Relaxed point defects in Tb2PtAl6Si4 (R-3m)

Each is one defect in a periodic cell, named by the atoms that it adds and removes. Nearby atoms may have rearranged, and its site needn't be the most stable one. Unless it was free, the lattice is the bulk crystal's, which may come from another functional.

One interstitial H atom (Al6HPtSi4Tb2), relaxed in r2SCAN with the lattice free:
14
Lattice="2.0537 3.5571 0 0 -7.1142 -0.0001 0 16.5999 -17.4699" pbc="T T T"
Pt 0.002 9.485 -17.388
Al 0.002 14.228 -16.588
Al 0.002 9.485 -14.85
Si 0.002 7.114 -13.967
Tb 0.002 4.743 -12.235
Si 0.002 9.485 -10.458
Al 0.002 7.114 -9.744
Al 0.002 2.371 -7.833
Si 0.002 0 -7.184
H 0.002 0 -5.165
Tb 0.002 4.743 -5.186
Si 0.002 2.371 -3.347
Al 0.002 0 -2.469
Al 0.002 -4.743 -0.734
